Relaxed structures from a DFT study of Sb on B's site in free-standing monolayer h-BN

They can include metastable forms and reference structures, such as a clean host or a free molecule. Learned potentials proposed many of the starting structures, and made any amorphous part.

A slab (B80N81Sb, charge -2), relaxed in HSE06:
162
Lattice="22.4557 0 0 -11.2278 19.4472 0 0 0 16" pbc="T T F"
N -1.247 12.244 6.844
N 1.249 12.244 6.84
B 0.001 12.965 6.838
B 2.497 12.965 6.849
N 0.001 14.406 6.839
B 1.249 15.127 6.849
B 9.981 0.001 6.942
B 12.477 0.001 6.928
N -3.742 7.922 6.945
N -1.247 7.92 6.941
N 1.249 7.92 6.944
B -4.99 8.643 6.933
B -2.494 8.642 6.918
B 0.001 8.641 6.915
B 2.496 8.642 6.924
B 4.992 8.643 6.942
N -4.99 10.083 6.908
N -2.495 10.083 6.879
N 0.001 10.082 6.869
N 2.497 10.082 6.879
N 4.992 10.083 6.909
B -6.238 10.804 6.931
B -3.742 10.804 6.885
B -1.247 10.803 6.861
B 1.249 10.803 6.86
B 3.744 10.804 6.882
B 6.24 10.804 6.928
N -6.238 12.245 6.941
N -3.743 12.245 6.877
N 3.745 12.245 6.866
N 6.24 12.245 6.929
B -4.991 12.966 6.915
B -2.495 12.965 6.86
B 4.993 12.966 6.899
N -4.992 14.407 6.936
N -2.496 14.407 6.867
N 2.498 14.407 6.851
N 4.994 14.407 6.911
B -3.744 15.127 6.912
B -1.247 15.127 6.859
B 3.746 15.127 6.887
N -3.744 16.568 6.941
N -1.248 16.568 6.878
N 1.249 16.568 6.866
N 3.746 16.568 6.911
B -2.496 17.288 6.922
B 0.001 17.288 6.882
B 2.498 17.288 6.899
N 0.001 18.728 6.909
N 2.497 18.728 6.929
B 7.487 0.001 7.025
B 14.971 0.001 6.993
N 9.98 1.441 6.967
N 12.477 1.441 6.954
N 14.975 1.442 7.024
B 8.732 2.161 7.011
B 11.229 2.161 6.963
B 13.726 2.161 6.988
N 8.733 3.602 7.017
N 11.229 3.602 6.976
N 13.725 3.602 6.996
B 7.485 4.321 7.049
B 9.981 4.322 6.991
B 12.477 4.322 6.98
B 14.973 4.321 7.024
N 7.486 5.762 7.017
N 9.981 5.762 6.985
N 12.477 5.762 6.976
N 14.972 5.762 6.996
N 17.467 5.759 7.034
B -3.743 6.482 7.01
B -1.247 6.481 7.024
B 1.249 6.481 7.03
B 3.745 6.482 7.026
B 6.238 6.481 7.011
B 8.733 6.482 6.99
B 11.229 6.483 6.976
B 13.724 6.482 6.976
B 16.22 6.481 6.991
N 3.744 7.922 6.955
N 6.239 7.922 6.967
N 8.734 7.923 6.975
N 11.229 7.923 6.976
N 13.724 7.923 6.965
N 16.219 7.922 6.953
B 7.486 8.643 6.963
B 9.981 8.644 6.979
B 12.476 8.644 6.975
B 14.971 8.643 6.954
N 7.487 10.084 6.953
N 9.982 10.085 6.994
N 12.476 10.085 6.994
N 14.97 10.085 6.951
B 8.735 10.806 6.987
B 11.229 10.805 7.022
B 13.723 10.806 6.989
N 8.736 12.247 7.023
N 13.722 12.247 7.03
B -7.485 12.964 7.006
B 7.487 12.964 6.992
N 7.487 14.403 7.034
B -6.239 15.126 7.02
B 6.241 15.126 6.991
N 6.24 16.567 7.044
B -4.99 17.288 7.027
B 4.993 17.288 6.992
N -2.495 18.728 6.954
N 4.99 18.729 7.034
N 7.483 1.442 7.055
B 6.236 2.161 7.143
B 16.222 2.161 7.111
N 6.239 3.601 7.12
N 16.219 3.601 7.09
B 4.99 4.319 7.144
B 17.468 4.319 7.118
N -2.497 5.763 7.061
N 0.001 5.762 7.082
N 2.498 5.763 7.074
N 4.99 5.759 7.056
N 11.229 12.245 7.087
B 9.983 12.968 7.109
B 12.474 12.968 7.114
N -7.485 14.403 7.056
N -6.237 16.567 7.078
N -4.987 18.729 7.071
B 5 0.001 7.212
B 17.457 0.001 7.179
N 17.467 1.442 7.229
N 18.712 3.6 7.239
B -2.5 4.329 7.199
B 0.001 4.329 7.247
B 2.502 4.329 7.214
N 9.983 14.405 7.227
N 12.474 14.405 7.235
B -8.729 15.117 7.195
B 8.73 15.117 7.178
B -7.479 17.283 7.243
B 7.48 17.283 7.215
N 4.99 1.442 7.261
N -1.257 3.619 7.322
N 1.258 3.619 7.329
N 3.745 3.6 7.262
N -8.722 16.548 7.318
N 8.722 16.549 7.298
N -7.464 18.726 7.326
N 7.465 18.726 7.299
B 3.742 2.16 7.397
B 18.714 2.16 7.373
B 11.228 15.127 7.37
N 2.506 1.446 7.669
N 19.948 1.446 7.653
B -1.261 2.218 7.67
B 1.26 2.218 7.677
N 11.227 16.552 7.651
B -9.937 17.245 7.668
B 9.935 17.245 7.658
B -8.676 19.428 7.676
B 8.675 19.428 7.659
N -0.002 1.642 8.027
N -9.806 18.624 8.026
N 9.8 18.622 8.018
Sb 11.221 19.442 9.162

A slab (B80N81Sb), relaxed in HSE06:
162
Lattice="22.4557 0 0 -11.2278 19.4472 0 0 0 16" pbc="T T F"
B 12.476 0.001 6.946
N -3.743 7.922 6.947
N -1.247 7.921 6.943
B -4.99 8.643 6.938
B -2.495 8.642 6.923
B 0.001 8.641 6.924
B 2.496 8.642 6.938
N -4.99 10.083 6.914
N -2.495 10.083 6.889
N 0.001 10.082 6.885
N 2.496 10.083 6.899
N 4.992 10.083 6.932
B -6.238 10.804 6.935
B -3.743 10.804 6.893
B -1.247 10.803 6.876
B 1.249 10.803 6.879
B 3.744 10.804 6.904
B 6.239 10.804 6.949
N -6.238 12.245 6.94
N -3.743 12.245 6.885
N -1.247 12.245 6.861
N 1.249 12.244 6.862
N 3.745 12.245 6.887
N 6.24 12.244 6.945
B -4.991 12.966 6.916
B -2.495 12.965 6.872
B 0.001 12.965 6.858
B 2.497 12.965 6.87
B 4.992 12.965 6.915
N -4.992 14.407 6.934
N -2.496 14.407 6.879
N 0.001 14.406 6.859
N 2.497 14.406 6.871
N 4.993 14.406 6.924
B -3.744 15.127 6.915
B -1.248 15.127 6.874
B 1.249 15.127 6.868
B 3.745 15.127 6.902
N -3.744 16.568 6.944
N -1.248 16.568 6.893
N 1.249 16.567 6.884
N 3.745 16.568 6.923
B -2.495 17.288 6.931
B 0.001 17.288 6.899
B 2.497 17.288 6.913
N 0.001 18.728 6.928
N 2.496 18.728 6.943
B 7.487 0.001 7.03
B 9.981 0.001 6.959
B 14.971 0.001 7
N 9.98 1.441 6.989
N 12.477 1.441 6.975
N 14.974 1.442 7.031
B 8.732 2.161 7.031
B 11.229 2.161 6.988
B 13.726 2.161 7.004
N 8.733 3.602 7.044
N 11.229 3.602 7.005
N 13.724 3.602 7.015
B 9.981 4.322 7.021
B 12.477 4.322 7.006
B 14.972 4.321 7.036
N 7.486 5.762 7.045
N 9.981 5.762 7.019
N 12.476 5.762 7.005
N 14.972 5.762 7.01
N 17.467 5.76 7.033
B -3.743 6.483 7.008
B -1.247 6.481 7.019
B 1.249 6.481 7.029
B 3.745 6.483 7.036
B 6.238 6.481 7.034
B 8.733 6.482 7.022
B 11.229 6.483 7.008
B 13.724 6.482 6.997
B 16.22 6.481 6.998
N 1.249 7.921 6.952
N 3.744 7.922 6.971
N 6.238 7.922 6.992
N 8.734 7.923 7.006
N 11.229 7.923 7.004
N 13.724 7.923 6.984
N 16.219 7.922 6.961
B 4.991 8.643 6.963
B 7.486 8.643 6.99
B 9.981 8.644 7.006
B 12.476 8.644 6.996
B 14.971 8.643 6.965
N 7.487 10.084 6.976
N 9.981 10.084 7.015
N 12.476 10.085 7.007
N 14.97 10.085 6.958
B 8.735 10.806 7.005
B 11.229 10.805 7.034
B 13.723 10.806 6.994
N 8.736 12.247 7.031
N 13.721 12.247 7.027
B -7.485 12.964 7
B 7.487 12.964 7.001
N -7.485 14.403 7.042
N 7.486 14.403 7.036
B -6.239 15.126 7.009
B 6.24 15.126 6.996
N 6.239 16.567 7.043
B -4.99 17.288 7.021
B 4.992 17.288 6.995
N -2.495 18.728 6.965
N 4.989 18.729 7.035
N 7.484 1.442 7.066
B 6.236 2.161 7.148
B 16.222 2.161 7.111
N 6.239 3.602 7.132
N 16.219 3.601 7.092
B 7.485 4.321 7.072
B 17.468 4.319 7.113
N -2.497 5.763 7.052
N 0.001 5.762 7.074
N 2.498 5.764 7.073
N 4.99 5.76 7.069
N 11.229 12.245 7.089
B 9.983 12.967 7.109
B 12.474 12.968 7.108
N -6.237 16.567 7.064
N -4.987 18.729 7.067
B 5 0.001 7.202
B 17.458 0.001 7.171
N 17.467 1.442 7.22
N 18.713 3.6 7.227
B -2.5 4.329 7.185
B 0.001 4.329 7.232
B 2.502 4.329 7.207
B 4.99 4.319 7.15
N 9.983 14.406 7.218
N 12.474 14.406 7.221
B -8.729 15.118 7.177
B 8.73 15.118 7.17
B -7.479 17.283 7.225
B 7.48 17.283 7.204
N 4.99 1.442 7.255
N -1.257 3.619 7.303
N 1.258 3.619 7.314
N 3.744 3.6 7.258
N -8.722 16.549 7.296
N 8.723 16.549 7.283
N -7.465 18.726 7.309
N 7.466 18.726 7.284
B 3.742 2.16 7.388
B 18.715 2.16 7.359
B 11.228 15.127 7.355
N 19.949 1.446 7.634
N 11.228 16.553 7.631
B -9.937 17.246 7.646
B 9.936 17.246 7.638
B 8.676 19.428 7.64
N 2.506 1.446 7.654
B -1.261 2.218 7.651
B 1.259 2.218 7.661
B -8.677 19.428 7.659
N -0.002 1.642 8.01
N -9.806 18.623 8.007
N 9.803 18.624 7.995
Sb 11.222 19.442 9.142

A slab (B80N81Sb, charge -1, net moment 1 μB), relaxed in HSE06:
162
Lattice="22.4557 0 0 -11.2278 19.4472 0 0 0 16" pbc="T T F"
B -1.248 10.802 6.744
N -1.249 12.244 6.73
N 1.247 12.244 6.749
B -2.497 12.965 6.744
B -0.001 12.964 6.74
N -0.001 14.405 6.75
N -3.744 7.922 6.824
N -1.248 7.921 6.828
N 16.217 7.921 6.84
B -4.99 8.641 6.812
B -2.495 8.64 6.798
B 0 8.639 6.81
B 2.493 8.64 6.84
B 14.97 8.643 6.846
N -4.991 10.083 6.782
N -2.496 10.082 6.753
N -0.001 10.082 6.76
N 2.494 10.082 6.794
N 4.989 10.082 6.844
N 14.969 10.084 6.839
B -6.239 10.805 6.811
B -3.744 10.803 6.759
B 1.247 10.802 6.765
B 3.742 10.803 6.811
N -6.239 12.244 6.822
N -3.744 12.244 6.752
N 3.742 12.244 6.801
B -4.993 12.967 6.797
B 2.496 12.965 6.776
B 4.991 12.967 6.845
N -4.992 14.406 6.827
N -2.497 14.406 6.76
N 2.495 14.405 6.786
B -3.746 15.127 6.81
B -1.249 15.126 6.765
B 1.248 15.126 6.776
B 3.745 15.127 6.835
N -1.249 16.566 6.795
N 1.247 16.566 6.801
B -2.499 17.287 6.841
B -0.001 17.286 6.812
B 2.497 17.286 6.844
N -0.002 18.726 6.845
B 9.977 -0.001 6.876
B 12.476 -0.002 6.869
B 14.974 -0.002 6.937
N 9.977 1.439 6.905
N 12.475 1.44 6.892
B 11.226 2.158 6.901
B 13.727 2.158 6.923
N 11.226 3.6 6.908
N 13.723 3.6 6.922
B 9.976 4.319 6.925
B 12.475 4.319 6.906
B 14.974 4.318 6.94
N 9.978 5.761 6.916
N 12.474 5.761 6.895
N 14.97 5.761 6.902
N 17.466 5.76 6.93
B -3.741 6.48 6.901
B -1.247 6.478 6.924
B 1.246 6.478 6.948
B 8.728 6.48 6.925
B 11.226 6.481 6.899
B 13.723 6.481 6.885
B 16.221 6.479 6.888
N 1.247 7.921 6.851
N 3.741 7.921 6.882
N 6.235 7.92 6.904
N 8.73 7.922 6.908
N 11.226 7.922 6.895
N 13.722 7.922 6.867
B 4.987 8.641 6.875
B 7.482 8.643 6.9
B 9.978 8.644 6.906
B 12.474 8.644 6.885
N 7.484 10.084 6.893
N 9.979 10.084 6.922
N 12.474 10.084 6.902
B 6.237 10.805 6.87
B 8.732 10.809 6.924
B 11.227 10.809 6.94
B 13.721 10.808 6.887
N 6.237 12.244 6.876
N 13.721 12.246 6.928
B -7.487 12.967 6.899
B 7.486 12.969 6.939
N 4.99 14.405 6.863
B -6.241 15.128 6.922
B 6.241 15.13 6.943
N -3.745 16.566 6.852
N 3.743 16.566 6.862
B -4.995 17.287 6.948
B 4.995 17.287 6.942
N -2.497 18.727 6.883
N 2.494 18.726 6.875
B 7.48 -0.002 6.961
N 7.479 1.439 6.998
N 14.973 1.44 6.959
B 8.725 2.158 6.953
B 16.228 2.157 7.032
N 8.729 3.599 6.958
N 16.218 3.601 7.004
B 7.477 4.317 6.993
B 17.472 4.316 7.023
N -2.497 5.766 6.957
N -0.001 5.764 6.996
N 2.494 5.762 7.003
N 4.986 5.757 6.997
N 7.482 5.76 6.957
B 3.738 6.478 6.959
B 6.231 6.477 6.952
N 8.733 12.247 6.961
N 11.228 12.245 7.003
B 9.982 12.976 7.033
B 12.474 12.973 7.022
N -7.483 14.402 6.955
N 7.484 14.403 6.982
N -6.236 16.564 6.995
N 6.237 16.565 6.989
N -4.99 18.726 7.004
N 4.988 18.727 6.981
N 17.467 1.442 7.138
B 6.224 2.155 7.09
N 6.233 3.599 7.067
N 18.712 3.603 7.141
B -2.495 4.325 7.108
B 4.979 4.312 7.089
N 9.982 14.406 7.138
N 12.476 14.403 7.139
B -8.73 15.124 7.106
B 8.732 15.131 7.106
B 7.49 17.289 7.134
B 6.242 19.444 7.106
N 4.984 1.439 7.206
N -1.258 3.625 7.247
N 3.738 3.597 7.205
B -0.002 4.324 7.179
B 2.491 4.321 7.156
N -8.717 16.546 7.245
N 8.726 16.554 7.202
B -7.483 17.283 7.178
N 7.471 18.727 7.202
B -6.24 19.444 7.156
B 3.722 2.149 7.342
B 18.727 2.154 7.267
N 1.252 3.618 7.274
B 11.229 15.141 7.266
N -7.468 18.722 7.274
N 19.952 1.451 7.514
N 11.233 16.554 7.514
B 9.958 17.296 7.487
B 8.73 19.423 7.487
N 2.497 1.442 7.61
B -1.254 2.208 7.6
B -9.942 17.256 7.6
B 1.239 2.208 7.654
N 9.89 18.675 7.733
B -8.695 19.416 7.655
N -0.016 1.65 8.01
N -9.805 18.607 8.012
Sb 0.061 0.033 9.27

A slab (B80N81Sb), relaxed in rev-vdW-DF2:
162
Lattice="22.5838 0 0 -11.2919 19.5581 0 0 0 16" pbc="T T F"
N -1.255 12.314 6.845
N 1.255 12.314 6.845
B 0 13.039 6.842
N 0 14.488 6.845
B 10.037 0.001 6.944
B 12.547 0.001 6.946
N -3.765 7.967 6.948
N -1.255 7.965 6.922
N 1.255 7.965 6.92
N 3.765 7.967 6.945
B -5.019 8.692 6.948
B -2.51 8.691 6.913
B 0 8.69 6.897
B 2.51 8.691 6.91
B 5.019 8.692 6.944
N -5.019 10.141 6.923
N -2.51 10.14 6.879
N 0 10.139 6.861
N 2.51 10.14 6.877
N 5.019 10.141 6.921
B -6.274 10.865 6.948
B -3.765 10.865 6.891
B -1.255 10.864 6.858
B 1.255 10.864 6.858
B 3.765 10.865 6.89
B 6.274 10.865 6.946
N -6.275 12.314 6.947
N -3.765 12.315 6.879
N 3.765 12.315 6.879
N 6.274 12.314 6.948
B -5.02 13.039 6.912
B -2.51 13.039 6.858
B 2.51 13.039 6.859
B 5.02 13.039 6.913
N -5.021 14.489 6.921
N -2.511 14.488 6.862
N 2.511 14.488 6.864
N 5.021 14.489 6.924
B -3.766 15.213 6.897
B -1.256 15.213 6.858
B 1.255 15.213 6.859
B 3.766 15.213 6.9
N -3.766 16.662 6.92
N -1.256 16.662 6.877
N 1.256 16.662 6.879
N 3.766 16.662 6.924
B -2.511 17.386 6.91
B 0 17.386 6.89
B 2.511 17.386 6.914
N -2.51 18.835 6.944
N 0 18.835 6.92
N 2.51 18.835 6.948
B 7.528 0.001 7.004
B 15.055 0.001 7.009
N 7.525 1.45 7.039
N 10.036 1.449 6.972
N 12.547 1.449 6.975
N 15.058 1.45 7.044
B 8.781 2.173 7.007
B 11.292 2.173 6.978
B 13.803 2.173 7.011
N 8.782 3.622 7.017
N 11.292 3.622 6.99
N 13.802 3.622 7.021
B 7.527 4.346 7.043
B 10.037 4.346 6.999
B 12.547 4.346 7.001
B 15.056 4.346 7.048
N -2.512 5.795 7.042
N 0 5.793 7.044
N 2.512 5.795 7.039
N 5.018 5.792 7.039
N 7.528 5.794 7.017
N 10.037 5.795 6.996
N 12.547 5.795 6.998
N 15.056 5.794 7.022
N 17.566 5.792 7.045
B -3.765 6.519 7.009
B -1.255 6.517 6.997
B 1.255 6.517 6.996
B 3.765 6.519 7.005
B 6.273 6.518 7.008
B 8.782 6.519 6.999
B 11.292 6.519 6.995
B 13.801 6.519 7.003
B 16.311 6.518 7.013
N 6.273 7.967 6.973
N 8.783 7.968 6.99
N 11.292 7.968 6.998
N 13.801 7.968 6.994
N 16.31 7.967 6.977
B 7.528 8.692 6.978
B 10.037 8.693 7.001
B 12.546 8.693 7.002
B 15.056 8.692 6.982
N 7.529 10.142 6.975
N 10.038 10.142 7.02
N 12.546 10.142 7.021
N 15.055 10.142 6.977
B 8.784 10.867 7.011
B 11.292 10.866 7.048
B 13.8 10.867 7.012
N 8.785 12.316 7.043
N 13.799 12.316 7.043
B -7.529 13.038 7.008
B 7.529 13.038 7.009
N -7.529 14.485 7.041
N 7.529 14.485 7.043
B -6.276 15.213 6.996
B 6.275 15.213 6.999
N -6.275 16.662 7.043
N 6.275 16.661 7.047
B -5.02 17.387 6.995
B 5.02 17.387 7
N -5.017 18.836 7.038
N 5.017 18.836 7.044
B 6.271 2.173 7.12
B 16.313 2.173 7.125
N 6.273 3.622 7.103
N 16.31 3.622 7.108
B 5.018 4.344 7.12
B 17.566 4.344 7.126
N 11.292 12.314 7.107
B 10.039 13.041 7.124
B 12.545 13.041 7.124
B 5.027 0.002 7.175
B 17.557 0.002 7.179
N 5.018 1.45 7.228
N 17.566 1.45 7.233
N 3.765 3.62 7.229
N 18.819 3.62 7.233
B -2.515 4.353 7.178
B 0 4.352 7.206
B 2.515 4.353 7.176
N 10.039 14.487 7.232
N 12.545 14.487 7.231
B -8.78 15.204 7.176
B 8.78 15.204 7.178
B -7.523 17.382 7.205
B 7.523 17.382 7.208
N -1.264 3.638 7.288
N 1.264 3.638 7.287
N -8.773 16.644 7.286
N 8.773 16.644 7.289
N -7.509 18.834 7.285
N 7.509 18.834 7.289
B 3.763 2.173 7.364
B 18.821 2.173 7.368
B 11.292 15.213 7.366
N 2.521 1.456 7.638
N 20.063 1.456 7.641
B -1.268 2.231 7.646
B 1.268 2.231 7.645
N 11.292 16.647 7.639
B -9.994 17.345 7.644
B 9.994 17.345 7.646
B -8.726 19.541 7.644
B 8.726 19.541 7.646
N 0 1.655 7.998
N -9.858 18.731 7.997
N 9.859 18.731 7.999
Sb 0.001 0 9.158

A slab (B80N81Sb, charge -1, net moment 1 μB), relaxed in rev-vdW-DF2:
162
Lattice="22.5838 0 0 -11.2919 19.5581 0 0 0 16" pbc="T T F"
N -1.254 12.315 6.735
N 1.255 12.314 6.746
B 0.001 13.039 6.739
N 0 14.488 6.746
N -3.764 7.969 6.842
N -1.254 7.968 6.83
N 1.255 7.967 6.843
B -5.018 8.692 6.837
B -2.508 8.69 6.809
B 0.001 8.689 6.808
B 2.509 8.69 6.833
N -5.019 10.141 6.807
N -2.509 10.141 6.766
N 0.001 10.14 6.761
N 2.51 10.14 6.79
N 5.019 10.141 6.842
B -6.273 10.867 6.837
B -3.764 10.866 6.776
B -1.254 10.865 6.75
B 1.255 10.865 6.762
B 3.765 10.866 6.807
N -6.273 12.314 6.841
N -3.764 12.315 6.766
N 3.765 12.315 6.795
B -5.02 13.041 6.808
B -2.51 13.04 6.75
B 2.511 13.04 6.77
B 5.021 13.042 6.839
N -5.019 14.488 6.829
N -2.51 14.488 6.761
N 2.51 14.488 6.778
B -3.766 15.214 6.807
B -1.255 15.213 6.762
B 1.256 15.213 6.77
B 3.768 15.214 6.826
N -3.765 16.662 6.842
N -1.255 16.662 6.789
N 1.255 16.661 6.795
B -2.512 17.386 6.832
B 0 17.386 6.806
B 2.513 17.386 6.838
N 0 18.834 6.842
B 7.523 -0.001 6.946
B 10.035 -0.001 6.872
B 12.548 -0.001 6.871
B 15.061 -0.001 6.937
N 10.035 1.448 6.906
N 12.547 1.448 6.901
B 8.776 2.171 6.95
B 11.291 2.171 6.91
B 13.806 2.171 6.936
N 11.291 3.621 6.927
N 13.802 3.621 6.944
B 10.034 4.344 6.942
B 12.548 4.344 6.932
N 10.036 5.794 6.94
N 12.546 5.794 6.929
N 15.057 5.794 6.933
N 17.566 5.794 6.949
B -3.762 6.518 6.914
B -1.253 6.516 6.92
B 1.254 6.515 6.934
B 3.761 6.515 6.946
B 8.779 6.518 6.942
B 11.291 6.519 6.931
B 13.803 6.518 6.921
B 16.314 6.517 6.916
N 3.764 7.967 6.874
N 6.272 7.966 6.907
N 8.781 7.968 6.927
N 11.291 7.968 6.929
N 13.801 7.968 6.905
N 16.311 7.968 6.871
B 5.017 8.691 6.873
B 7.526 8.693 6.911
B 10.036 8.694 6.932
B 12.546 8.694 6.921
B 15.057 8.693 6.88
N 7.528 10.142 6.901
N 10.037 10.142 6.944
N 12.546 10.142 6.933
N 15.056 10.142 6.871
B 6.273 10.868 6.871
B 8.783 10.871 6.936
B 13.801 10.87 6.915
N 6.274 12.315 6.874
N 13.801 12.316 6.947
B -7.528 13.041 6.912
B 7.529 13.044 6.937
N 5.02 14.488 6.854
B -6.275 15.215 6.919
B 6.278 15.217 6.934
N 3.765 16.661 6.854
B -5.023 17.386 6.933
B 5.025 17.386 6.934
N -2.511 18.834 6.874
N 2.51 18.834 6.873
N 7.523 1.448 6.985
N 15.059 1.449 6.966
B 16.321 2.17 7.04
N 8.78 3.621 6.963
N 16.312 3.622 7.019
B 7.521 4.342 6.992
B 15.06 4.344 6.964
B 17.572 4.342 7.036
N -2.511 5.799 6.959
N 0 5.797 6.983
N 2.509 5.795 6.986
N 5.015 5.791 6.985
N 7.525 5.793 6.963
B 6.268 6.515 6.95
B 11.292 10.871 6.963
N 8.784 12.317 6.965
N 11.293 12.315 7.018
B 10.04 13.05 7.039
B 12.546 13.047 7.035
N -7.525 14.484 6.958
N 7.528 14.487 6.976
N -6.271 16.66 6.982
N 6.274 16.661 6.981
N -5.018 18.834 6.985
N 5.018 18.834 6.976
N 17.568 1.45 7.139
B 6.261 2.168 7.074
N 6.27 3.62 7.054
N 18.82 3.624 7.145
B 2.506 4.346 7.134
B 5.008 4.338 7.074
B -2.509 4.351 7.106
N 10.04 14.489 7.138
N 12.549 14.486 7.144
B -8.778 15.21 7.105
B 8.783 15.217 7.102
B 7.533 17.388 7.129
B -6.275 19.556 7.134
B 6.278 19.556 7.102
N 5.014 1.448 7.184
N -1.264 3.646 7.236
N 3.76 3.618 7.184
B -0.001 4.349 7.161
N -8.766 16.641 7.236
N 8.777 16.649 7.197
B -7.526 17.383 7.161
N 7.515 18.835 7.197
B 3.745 2.162 7.319
B 18.834 2.167 7.267
N 1.26 3.638 7.251
B 11.294 15.227 7.267
N -7.511 18.831 7.25
N 20.067 1.459 7.512
N 11.297 16.649 7.513
B 10.016 17.392 7.485
B 8.778 19.536 7.484
N 2.514 1.451 7.594
B -1.26 2.221 7.59
B 1.25 2.221 7.636
B -9.998 17.355 7.591
B -8.743 19.53 7.637
N 9.942 18.779 7.74
N -0.013 1.66 7.989
N -9.859 18.716 7.992
Sb 0.054 0.03 9.265
